Relaxed structures from a DFT study of W at the coincidence interface of Rh(111) with N-terminated TiN(111)

They can include metastable forms and reference structures, such as a clean host or a free molecule. Learned potentials proposed many of the starting structures, and made any amorphous part.

A periodic cell (N52Rh95Ti39W), relaxed in r2SCAN with the first 42 atoms held:
187
Lattice="10.7495 0 0 -5.3747 9.3093 0 -5.3747 3.1031 21.6533" pbc="T T T"
Ti 5.374 3.112 17.783
Ti -2.484 3.81 17.783
Ti 0.38 4.551 17.793
Ti 3.301 5.223 17.793
Ti -4.519 5.936 17.786
Ti -1.626 6.723 17.834
Ti 1.259 7.416 17.793
Ti -6.606 8.067 17.834
Ti -0.823 9.596 17.786
Ti -8.7 10.267 17.783
Ti -5.842 10.967 17.786
Ti -2.952 11.709 17.834
Ti -3.728 8.833 17.927
N 0.761 2.892 18.72
N 3.7 3.566 18.724
N -1.254 5.034 18.724
N 1.647 5.73 18.673
N -6.202 6.382 18.72
N -0.368 7.916 18.72
N 2.494 8.59 18.724
N -3.282 7.118 18.843
N -5.437 9.304 18.843
N -2.466 10.077 18.843
N -4.146 4.289 18.853
N 0.416 10.743 18.853
N -7.455 11.467 18.853
Rh -2.357 3.338 20.601
Rh 0.396 3.372 20.629
Rh 3.08 3.438 20.626
Rh -5.03 3.458 20.601
Rh -1.055 5.634 20.626
Rh -6.436 5.826 20.629
Rh -3.788 5.757 20.551
Rh -2.447 7.959 20.623
Rh 0.23 7.992 20.629
Rh -7.835 8.117 20.626
Rh -5.126 8.16 20.623
Rh -1.035 10.319 20.551
Rh -9.172 10.393 20.601
Rh -6.362 10.422 20.551
Rh -3.612 10.38 20.623
Rh 1.647 5.73 20.652
Rh 0.316 1.849 1.137
Rh 3.003 1.815 1.137
Rh 1.641 4.152 1.147
Rh -2.37 6.522 1.137
Rh 0.335 6.537 1.134
Rh 3.05 6.472 1.132
Rh 5.706 6.479 1.137
Rh -1 8.831 1.138
Rh 4.39 8.82 1.135
Rh 5.713 1.834 1.158
Rh 8.394 1.848 1.159
Rh 4.348 4.128 1.151
Rh -1.033 4.199 1.155
Rh 7.043 4.165 1.158
Rh -3.701 8.824 1.159
Rh 1.712 8.829 1.155
Rh -0.991 1.051 3.331
Rh 1.696 1.056 3.328
Rh 4.381 1.056 3.334
Rh -2.33 3.389 3.341
Rh 0.356 3.387 3.331
Rh 3.041 3.382 3.339
Rh 5.729 3.385 3.341
Rh -3.674 5.717 3.334
Rh -0.987 5.721 3.341
Rh 1.699 5.715 3.334
Rh 4.383 5.713 3.325
Rh -5.021 8.038 3.326
Rh -2.334 8.042 3.329
Rh 0.352 8.039 3.33
Rh 3.043 8.033 3.336
Rh 7.073 1.052 3.351
Rh -0.968 2.599 5.51
Rh 1.717 2.599 5.525
Rh 4.407 2.601 5.522
Rh 7.094 2.596 5.548
Rh -2.315 4.926 5.538
Rh 0.372 4.931 5.524
Rh 3.069 4.924 5.523
Rh 5.756 4.925 5.525
Rh -3.655 7.257 5.534
Rh -0.97 7.266 5.537
Rh 1.713 7.257 5.514
Rh 4.403 7.255 5.528
Rh -4.999 9.582 5.53
Rh -2.309 9.589 5.541
Rh 0.376 9.594 5.541
Rh 3.057 9.585 5.543
Rh 0.418 1.799 7.708
Rh 3.113 1.839 7.735
Rh -0.927 4.112 7.707
Rh 1.747 4.146 7.703
Rh -3.598 4.166 7.725
Rh 4.45 4.169 7.71
Rh -4.973 6.488 7.724
Rh -2.285 6.465 7.729
Rh 0.384 6.476 7.711
Rh 3.063 6.476 7.705
Rh -6.326 8.774 7.691
Rh -3.632 8.807 7.708
Rh -0.978 8.815 7.733
Rh -2.294 1.764 7.754
Rh 5.8 1.835 7.785
Rh 1.692 8.826 7.758
Rh 3.004 8.004 9.841
Rh -2.199 3.24 9.859
Rh 0.475 3.302 9.874
Rh 3.171 3.418 9.876
Rh 5.903 3.435 9.908
Rh -0.943 5.6 9.895
Rh 1.726 5.686 9.858
Rh 4.436 5.764 9.899
Rh -4.977 8.045 9.906
Rh -2.314 7.981 9.912
Rh 0.3 8.024 9.896
Rh -6.271 10.254 9.885
Rh -3.508 10.343 9.925
Rh -3.593 5.677 9.955
Rh -0.825 10.447 9.954
W 1.836 10.288 10.293
N -2.238 2.147 11.643
N -3.346 7.182 11.649
N -4.214 4.348 11.704
N 2.42 8.707 11.685
N -5.419 9.314 11.659
N -2.539 10.028 11.715
N 0.372 10.694 11.684
N 0.735 2.887 11.802
N 3.634 3.554 11.81
N -1.301 5.061 11.787
N 1.623 5.764 11.831
N 4.499 6.462 11.778
N -0.451 7.896 11.786
Ti 4.067 1.874 12.743
Ti -0.936 3.374 12.674
Ti 1.991 4.068 12.706
Ti 4.867 4.779 12.687
Ti -2.982 5.531 12.738
Ti -0.052 6.226 12.714
Ti 2.863 6.981 12.708
Ti -5.006 7.668 12.738
Ti -2.127 8.348 12.737
Ti -7.016 9.821 12.73
Ti -4.178 10.52 12.72
Ti 6.931 2.702 12.771
Ti 0.762 9.043 12.791
N 5.321 3.12 14.046
N -2.531 3.83 14.032
N -6.655 8.143 14.04
N 2.023 10.285 14.039
N -5.834 10.989 14.044
N 2.434 2.389 14.06
N 0.361 4.538 14.063
N 3.263 5.28 14.062
N -4.587 5.994 14.054
N -1.702 6.699 14.065
N 1.203 7.413 14.074
N -3.761 8.842 14.059
N -0.876 9.561 14.066
Ti -1.309 5.021 15.249
Ti 1.618 5.752 15.246
Ti -7.494 11.469 15.246
Ti 0.772 2.856 15.251
Ti 3.703 3.57 15.254
Ti -4.176 4.306 15.251
Ti -6.218 6.457 15.253
Ti -3.338 7.186 15.293
Ti -0.455 7.901 15.269
Ti 2.465 8.638 15.258
Ti -5.402 9.307 15.275
Ti -2.526 10.024 15.285
Ti 0.393 10.757 15.263
N 2.033 4.063 16.424
N -0.029 6.213 16.433
N 2.872 6.929 16.429
N -3.747 2.636 16.471
N -0.86 3.345 16.451
N 4.937 4.782 16.455
N -2.922 5.493 16.47
N -4.979 7.653 16.495
N -2.104 8.364 16.502
N 0.803 9.087 16.459
N -7.054 9.803 16.469
N -4.159 10.503 16.492
N -1.265 11.23 16.47

A periodic cell (N52Rh95Ti39W), relaxed in r2SCAN with the first 42 atoms held:
187
Lattice="10.7495 0 0 -5.3747 9.3093 0 -5.3747 3.1031 21.6533" pbc="T T T"
Ti 5.374 3.112 17.783
Ti -2.484 3.81 17.783
Ti 0.38 4.551 17.793
Ti 3.301 5.223 17.793
Ti -4.519 5.936 17.786
Ti -1.626 6.723 17.834
Ti 1.259 7.416 17.793
Ti -6.606 8.067 17.834
Ti -0.823 9.596 17.786
Ti -8.7 10.267 17.783
Ti -5.842 10.967 17.786
Ti -2.952 11.709 17.834
Ti -3.728 8.833 17.927
N 0.761 2.892 18.72
N 3.7 3.566 18.724
N -1.254 5.034 18.724
N 1.647 5.73 18.673
N -6.202 6.382 18.72
N -0.368 7.916 18.72
N 2.494 8.59 18.724
N -3.282 7.118 18.843
N -5.437 9.304 18.843
N -2.466 10.077 18.843
N -4.146 4.289 18.853
N 0.416 10.743 18.853
N -7.455 11.467 18.853
Rh -2.357 3.338 20.601
Rh 0.396 3.372 20.629
Rh 3.08 3.438 20.626
Rh -5.03 3.458 20.601
Rh -1.055 5.634 20.626
Rh -6.436 5.826 20.629
Rh -3.788 5.757 20.551
Rh -2.447 7.959 20.623
Rh 0.23 7.992 20.629
Rh -7.835 8.117 20.626
Rh -5.126 8.16 20.623
Rh -1.035 10.319 20.551
Rh -9.172 10.393 20.601
Rh -6.362 10.422 20.551
Rh -3.612 10.38 20.623
Rh 1.647 5.73 20.652
Rh 0.296 1.838 1.137
Rh 2.983 1.804 1.138
Rh 1.619 4.139 1.133
Rh -2.39 6.511 1.137
Rh 0.315 6.525 1.132
Rh 3.031 6.458 1.132
Rh 5.687 6.468 1.137
Rh -1.02 8.821 1.136
Rh 4.372 8.809 1.135
Rh 5.693 1.822 1.167
Rh 8.374 1.836 1.159
Rh 4.33 4.116 1.154
Rh -1.056 4.188 1.155
Rh 7.023 4.154 1.159
Rh -3.721 8.813 1.16
Rh 1.694 8.816 1.153
Rh -1.021 1.03 3.331
Rh 1.657 1.036 3.33
Rh 4.345 1.035 3.336
Rh 7.042 1.03 3.345
Rh -2.361 3.368 3.346
Rh 0.322 3.367 3.329
Rh 2.998 3.365 3.34
Rh 5.69 3.365 3.348
Rh -3.707 5.698 3.332
Rh -1.021 5.699 3.34
Rh 1.662 5.691 3.328
Rh 4.347 5.692 3.322
Rh -5.054 8.018 3.332
Rh -2.37 8.021 3.325
Rh 0.319 8.014 3.324
Rh 3.011 8.01 3.337
Rh -1.024 2.558 5.53
Rh 1.664 2.563 5.53
Rh 4.358 2.564 5.541
Rh 7.045 2.565 5.541
Rh -2.367 4.894 5.534
Rh 0.321 4.897 5.521
Rh 3.019 4.896 5.519
Rh 5.706 4.887 5.508
Rh -3.706 7.229 5.538
Rh -1.023 7.24 5.527
Rh 1.667 7.237 5.521
Rh 4.363 7.227 5.532
Rh -5.049 9.544 5.545
Rh -2.36 9.56 5.525
Rh 0.321 9.561 5.528
Rh 3.008 9.557 5.526
Rh 0.349 1.756 7.718
Rh 3.012 1.797 7.73
Rh 5.684 1.797 7.741
Rh -0.995 4.074 7.716
Rh 1.681 4.113 7.707
Rh 4.379 4.144 7.708
Rh 7.095 4.105 7.726
Rh -2.349 6.418 7.704
Rh 0.32 6.439 7.706
Rh 3.003 6.441 7.69
Rh 5.721 6.447 7.716
Rh -1.059 8.768 7.732
Rh 1.643 8.754 7.713
Rh 8.416 1.72 7.752
Rh -3.732 8.739 7.75
Rh 4.378 8.721 7.753
Rh 4.378 5.734 9.84
Rh -2.267 3.175 9.937
Rh 0.41 3.271 9.883
Rh 3.089 3.4 9.891
Rh 5.786 3.389 9.883
Rh -3.65 5.603 9.934
Rh -1.004 5.563 9.876
Rh 1.664 5.665 9.858
Rh -2.411 7.927 9.87
Rh 0.237 7.958 9.901
Rh 2.957 8 9.904
Rh -6.312 10.174 9.925
Rh -3.632 10.277 9.925
Rh 1.591 10.286 9.888
Rh -1.013 10.392 9.968
W -5.013 7.899 10.201
N -3.454 7.276 11.596
N -2.059 2.213 11.739
N -4.184 4.398 11.656
N 4.628 6.575 11.703
N -5.401 9.296 11.68
N -2.527 10.056 11.688
N 0.373 10.732 11.671
N 0.782 2.894 11.808
N 3.661 3.591 11.796
N -1.282 5.116 11.797
N 1.651 5.766 11.835
N -0.428 7.922 11.788
N 2.53 8.615 11.775
Ti 6.985 2.688 12.608
Ti 4.1 1.899 12.721
Ti -0.867 3.438 12.689
Ti 2.03 4.081 12.717
Ti 4.909 4.81 12.665
Ti -2.953 5.556 12.744
Ti -0.013 6.268 12.715
Ti 2.907 6.963 12.71
Ti -2.091 8.384 12.735
Ti 0.856 9.097 12.677
Ti -7.024 9.873 12.743
Ti -4.144 10.55 12.755
Ti -4.983 7.681 12.946
N 5.364 3.137 14.008
N -2.512 3.857 14.02
N -0.854 9.58 14.043
N 2.045 10.3 14.018
N 2.463 2.406 14.062
N 0.392 4.565 14.079
N 3.306 5.288 14.058
N -4.563 5.998 14.067
N -1.689 6.727 14.051
N 1.23 7.433 14.066
N -6.631 8.149 14.091
N -3.732 8.869 14.09
N -5.802 10.999 14.06
Ti -2.1 2.198 15.233
Ti 3.712 3.576 15.247
Ti -4.167 4.329 15.223
Ti 1.642 5.754 15.25
Ti -0.43 7.922 15.248
Ti 0.414 10.766 15.223
Ti 0.791 2.88 15.264
Ti -1.282 5.057 15.254
Ti -6.205 6.451 15.278
Ti -3.309 7.203 15.311
Ti 2.498 8.63 15.25
Ti -5.382 9.329 15.317
Ti -2.516 10.036 15.284
N 2.052 4.072 16.43
N -0.012 6.229 16.431
N 2.881 6.938 16.438
N 0.813 9.103 16.446
N -3.737 2.642 16.453
N -0.853 3.36 16.452
N 4.954 4.775 16.456
N -2.909 5.498 16.469
N -4.965 7.661 16.51
N -2.08 8.375 16.503
N -7.052 9.82 16.469
N -4.147 10.516 16.503
N -1.241 11.236 16.46

A periodic cell (N52Rh95Ti39W), relaxed in r2SCAN with the first 42 atoms held:
187
Lattice="10.7495 0 0 -5.3747 9.3093 0 -5.3747 3.1031 21.6533" pbc="T T T"
Ti 5.374 3.112 17.783
Ti -2.484 3.81 17.783
Ti 0.38 4.551 17.793
Ti 3.301 5.223 17.793
Ti -4.519 5.936 17.786
Ti -1.626 6.723 17.834
Ti 1.259 7.416 17.793
Ti -6.606 8.067 17.834
Ti -0.823 9.596 17.786
Ti -8.7 10.267 17.783
Ti -5.842 10.967 17.786
Ti -2.952 11.709 17.834
Ti -3.728 8.833 17.927
N 0.761 2.892 18.72
N 3.7 3.566 18.724
N -1.254 5.034 18.724
N 1.647 5.73 18.673
N -6.202 6.382 18.72
N -0.368 7.916 18.72
N 2.494 8.59 18.724
N -3.282 7.118 18.843
N -5.437 9.304 18.843
N -2.466 10.077 18.843
N -4.146 4.289 18.853
N 0.416 10.743 18.853
N -7.455 11.467 18.853
Rh -2.357 3.338 20.601
Rh 0.396 3.372 20.629
Rh 3.08 3.438 20.626
Rh -5.03 3.458 20.601
Rh -1.055 5.634 20.626
Rh -6.436 5.826 20.629
Rh -3.788 5.757 20.551
Rh -2.447 7.959 20.623
Rh 0.23 7.992 20.629
Rh -7.835 8.117 20.626
Rh -5.126 8.16 20.623
Rh -1.035 10.319 20.551
Rh -9.172 10.393 20.601
Rh -6.362 10.422 20.551
Rh -3.612 10.38 20.623
Rh 1.647 5.73 20.652
Rh 2.971 1.827 1.135
Rh 0.289 1.859 1.136
Rh 1.608 4.162 1.133
Rh -2.398 6.534 1.135
Rh 0.306 6.547 1.132
Rh 3.022 6.481 1.133
Rh 5.676 6.49 1.136
Rh -1.029 8.841 1.137
Rh 4.363 8.829 1.135
Rh 5.684 1.848 1.157
Rh 8.365 1.859 1.158
Rh 4.316 4.142 1.157
Rh -1.063 4.211 1.157
Rh 7.014 4.173 1.157
Rh -3.729 8.834 1.165
Rh 1.685 8.836 1.157
Rh -1.049 1.076 3.313
Rh 1.643 1.072 3.335
Rh 4.336 1.082 3.312
Rh 7.021 1.071 3.344
Rh -2.381 3.408 3.344
Rh 0.305 3.402 3.331
Rh 2.982 3.401 3.345
Rh 5.672 3.405 3.344
Rh -3.725 5.726 3.313
Rh -1.041 5.739 3.344
Rh 1.646 5.731 3.331
Rh 4.334 5.735 3.33
Rh -5.068 8.059 3.335
Rh -2.388 8.062 3.335
Rh 0.299 8.056 3.33
Rh 2.996 8.054 3.344
Rh -1.045 2.616 5.527
Rh 1.64 2.622 5.529
Rh 4.335 2.622 5.538
Rh 7.019 2.627 5.541
Rh 0.293 4.949 5.527
Rh 2.998 4.95 5.527
Rh -2.393 4.955 5.538
Rh 5.688 4.959 5.527
Rh -1.044 7.289 5.529
Rh 1.646 7.293 5.527
Rh 4.339 7.281 5.529
Rh 0.292 9.618 5.528
Rh 2.992 9.616 5.539
Rh -3.728 7.297 5.556
Rh -5.062 9.601 5.556
Rh -2.399 9.604 5.557
Rh 0.328 1.806 7.734
Rh 8.365 1.809 7.731
Rh 2.978 1.851 7.73
Rh 5.636 1.873 7.731
Rh -3.693 4.204 7.731
Rh -1.02 4.155 7.711
Rh 1.65 4.179 7.705
Rh 4.343 4.215 7.71
Rh -2.382 6.517 7.731
Rh 0.296 6.504 7.705
Rh 2.987 6.514 7.705
Rh -5.045 6.555 7.735
Rh -1.096 8.833 7.734
Rh 1.611 8.828 7.711
Rh 4.34 8.827 7.729
W -3.73 8.835 7.792
Rh -2.333 3.308 9.882
Rh 0.373 3.351 9.891
Rh 3.058 3.476 9.888
Rh 5.731 3.501 9.881
Rh -1.014 5.636 9.889
Rh 1.646 5.731 9.859
Rh 4.342 5.821 9.891
Rh -2.412 8.005 9.921
Rh 0.219 8.022 9.892
Rh -5.11 8.111 9.92
Rh 2.891 8.083 9.889
Rh -3.669 10.392 9.921
Rh 1.532 10.389 9.884
Rh -3.667 5.692 9.985
Rh -6.483 10.353 9.982
Rh -1.041 10.459 9.979
N -2.018 2.156 11.675
N -4.175 4.344 11.674
N -3.318 7.176 11.675
N -5.37 9.307 11.676
N -2.497 10.019 11.676
N 0.384 10.693 11.676
N 0.8 2.862 11.796
N 3.662 3.545 11.799
N -1.254 5.078 11.8
N 1.647 5.731 11.844
N 4.553 6.433 11.796
N -0.414 7.898 11.797
N 2.532 8.57 11.801
Ti 7.022 2.628 12.594
Ti 4.115 1.866 12.733
Ti -0.848 3.393 12.685
Ti 2.032 4.043 12.723
Ti 4.919 4.74 12.685
Ti -2.934 5.524 12.736
Ti -0.008 6.241 12.725
Ti 2.914 6.91 12.725
Ti 0.867 9.061 12.686
Ti -6.993 9.802 12.736
Ti -4.969 7.649 12.753
Ti -2.083 8.352 12.754
Ti -4.135 10.499 12.752
N 5.375 3.102 14.02
N -2.495 3.815 14.019
N 2.059 10.275 14.02
N 2.471 2.377 14.069
N 0.402 4.535 14.084
N 3.303 5.25 14.084
N -4.549 5.976 14.057
N -1.67 6.693 14.069
N 1.234 7.406 14.084
N -6.61 8.121 14.069
N -3.728 8.833 14.068
N -0.843 9.552 14.057
N -5.791 10.972 14.058
Ti -4.147 4.282 15.231
Ti 0.423 10.746 15.231
Ti -7.461 11.473 15.231
Ti 0.798 2.85 15.265
Ti 3.718 3.554 15.257
Ti -1.274 5.026 15.257
Ti 1.647 5.73 15.259
Ti -6.184 6.435 15.265
Ti -3.31 7.179 15.293
Ti -0.424 7.906 15.265
Ti 2.495 8.613 15.257
Ti -5.37 9.298 15.292
Ti -2.504 10.024 15.292
N 2.058 4.056 16.434
N -0.01 6.211 16.434
N 2.892 6.925 16.434
N -3.728 2.627 16.459
N -0.848 3.34 16.453
N 4.963 4.766 16.453
N -2.907 5.483 16.466
N -4.961 7.644 16.501
N -2.081 8.36 16.501
N 0.823 9.084 16.453
N -7.041 9.797 16.465
N -4.143 10.496 16.501
N -1.238 11.22 16.466

A periodic cell (N52Rh95Ti39W), relaxed in r2SCAN with the first 42 atoms held:
187
Lattice="10.7495 0 0 -5.3747 9.3093 0 -5.3747 3.1031 21.6533" pbc="T T T"
Ti 5.374 3.112 17.783
Ti -2.484 3.81 17.783
Ti 0.38 4.551 17.793
Ti 3.301 5.223 17.793
Ti -4.519 5.936 17.786
Ti -1.626 6.723 17.834
Ti 1.259 7.416 17.793
Ti -6.606 8.067 17.834
Ti -0.823 9.596 17.786
Ti -8.7 10.267 17.783
Ti -5.842 10.967 17.786
Ti -2.952 11.709 17.834
Ti -3.728 8.833 17.927
N 0.761 2.892 18.72
N 3.7 3.566 18.724
N -1.254 5.034 18.724
N 1.647 5.73 18.673
N -6.202 6.382 18.72
N -0.368 7.916 18.72
N 2.494 8.59 18.724
N -3.282 7.118 18.843
N -5.437 9.304 18.843
N -2.466 10.077 18.843
N -4.146 4.289 18.853
N 0.416 10.743 18.853
N -7.455 11.467 18.853
Rh -2.357 3.338 20.601
Rh 0.396 3.372 20.629
Rh 3.08 3.438 20.626
Rh -5.03 3.458 20.601
Rh -1.055 5.634 20.626
Rh -6.436 5.826 20.629
Rh -3.788 5.757 20.551
Rh -2.447 7.959 20.623
Rh 0.23 7.992 20.629
Rh -7.835 8.117 20.626
Rh -5.126 8.16 20.623
Rh -1.035 10.319 20.551
Rh -9.172 10.393 20.601
Rh -6.362 10.422 20.551
Rh -3.612 10.38 20.623
Rh 1.647 5.73 20.652
Rh 2.975 1.824 1.139
Rh 0.289 1.856 1.138
Rh 1.611 4.159 1.131
Rh -2.399 6.53 1.136
Rh 0.306 6.545 1.129
Rh 3.023 6.48 1.132
Rh 5.679 6.487 1.138
Rh -1.027 8.841 1.139
Rh 4.364 8.829 1.138
Rh 5.684 1.844 1.158
Rh 8.368 1.855 1.159
Rh 4.319 4.139 1.153
Rh -1.064 4.207 1.164
Rh 7.015 4.173 1.157
Rh -3.729 8.832 1.159
Rh 1.687 8.837 1.155
Rh -1.038 1.065 3.338
Rh 1.648 1.07 3.329
Rh 4.33 1.073 3.341
Rh 7.022 1.065 3.342
Rh -2.381 3.402 3.344
Rh 0.308 3.402 3.324
Rh 2.985 3.402 3.338
Rh 5.672 3.403 3.338
Rh -3.722 5.734 3.335
Rh -1.035 5.732 3.334
Rh 1.648 5.729 3.326
Rh 4.332 5.731 3.327
Rh 0.305 8.049 3.326
Rh 2.995 8.047 3.341
Rh -5.069 8.053 3.329
Rh -2.383 8.058 3.329
Rh -1.041 2.619 5.529
Rh 1.633 2.623 5.512
Rh 4.333 2.619 5.537
Rh 7.032 2.63 5.513
Rh 0.302 4.945 5.526
Rh 2.996 4.944 5.523
Rh 5.689 4.948 5.521
Rh -2.383 4.953 5.538
Rh -3.72 7.28 5.539
Rh -1.037 7.272 5.513
Rh 1.645 7.283 5.523
Rh 4.342 7.275 5.533
Rh -5.067 9.607 5.54
Rh -2.381 9.607 5.546
Rh 0.297 9.61 5.53
Rh 2.991 9.612 5.54
Rh 0.327 1.822 7.732
Rh 8.362 1.806 7.736
Rh 5.65 1.877 7.724
Rh -1.013 4.145 7.716
Rh -3.685 4.193 7.727
Rh 1.662 4.168 7.711
Rh 4.353 4.217 7.702
Rh -5.047 6.525 7.734
Rh -2.361 6.497 7.729
Rh 0.3 6.502 7.707
Rh 2.982 6.504 7.712
Rh -3.731 8.824 7.698
Rh 1.619 8.822 7.702
Rh 4.322 8.824 7.73
Rh 3.025 1.862 7.765
Rh -1.062 8.873 7.782
Rh -2.343 3.29 9.893
Rh 0.375 3.341 9.893
Rh 3.096 3.437 9.891
Rh 5.721 3.469 9.852
Rh -1.019 5.633 9.888
Rh 1.652 5.718 9.872
Rh 4.353 5.808 9.896
Rh -2.418 8.017 9.903
Rh 0.216 8.023 9.905
Rh -5.102 8.11 9.913
Rh 2.9 8.082 9.889
Rh -3.665 10.378 9.904
Rh 1.503 10.386 9.875
Rh -3.67 5.678 10.003
Rh -6.471 10.341 9.984
W -1.096 10.341 10.052
N -2.442 10.079 11.642
N 0.288 10.699 11.629
N -2.034 2.152 11.668
N -4.18 4.336 11.673
N -3.307 7.175 11.671
N -5.365 9.311 11.657
N 0.8 2.865 11.794
N 3.667 3.541 11.821
N -1.252 5.075 11.797
N 1.645 5.735 11.844
N 4.544 6.435 11.792
N -0.409 7.888 11.811
N 2.52 8.575 11.796
Ti 7.009 2.628 12.593
Ti -0.855 3.387 12.68
Ti 2.031 4.05 12.714
Ti 4.917 4.75 12.685
Ti -2.935 5.518 12.736
Ti -0.009 6.228 12.74
Ti 2.91 6.917 12.728
Ti -4.97 7.658 12.73
Ti -2.075 8.328 12.746
Ti 0.862 9.056 12.692
Ti -6.994 9.804 12.729
Ti -4.122 10.506 12.741
Ti 4.107 1.911 12.866
N 5.376 3.106 14.029
N -2.5 3.814 14.009
N 2.049 10.279 14.008
N -5.794 10.974 14.047
N 2.463 2.381 14.08
N 0.4 4.537 14.085
N 3.3 5.254 14.087
N -4.551 5.979 14.053
N -1.675 6.694 14.066
N 1.233 7.411 14.081
N -6.609 8.125 14.062
N -3.725 8.839 14.052
N -0.843 9.545 14.069
Ti -4.158 4.275 15.226
Ti 0.427 10.744 15.245
Ti -7.459 11.47 15.227
Ti 0.808 2.85 15.255
Ti 3.716 3.564 15.273
Ti -1.283 5.024 15.256
Ti 1.645 5.737 15.259
Ti -6.184 6.442 15.261
Ti -3.313 7.179 15.286
Ti -0.427 7.916 15.264
Ti 2.494 8.617 15.255
Ti -5.371 9.298 15.285
Ti -2.507 10.018 15.302
N -0.849 3.34 16.448
N 2.053 4.06 16.438
N -0.013 6.21 16.432
N 2.891 6.926 16.433
N -3.725 2.628 16.461
N 4.964 4.772 16.457
N -2.907 5.483 16.464
N -4.963 7.645 16.499
N -2.085 8.358 16.503
N 0.825 9.083 16.457
N -7.039 9.799 16.463
N -4.145 10.495 16.501
N -1.24 11.221 16.472
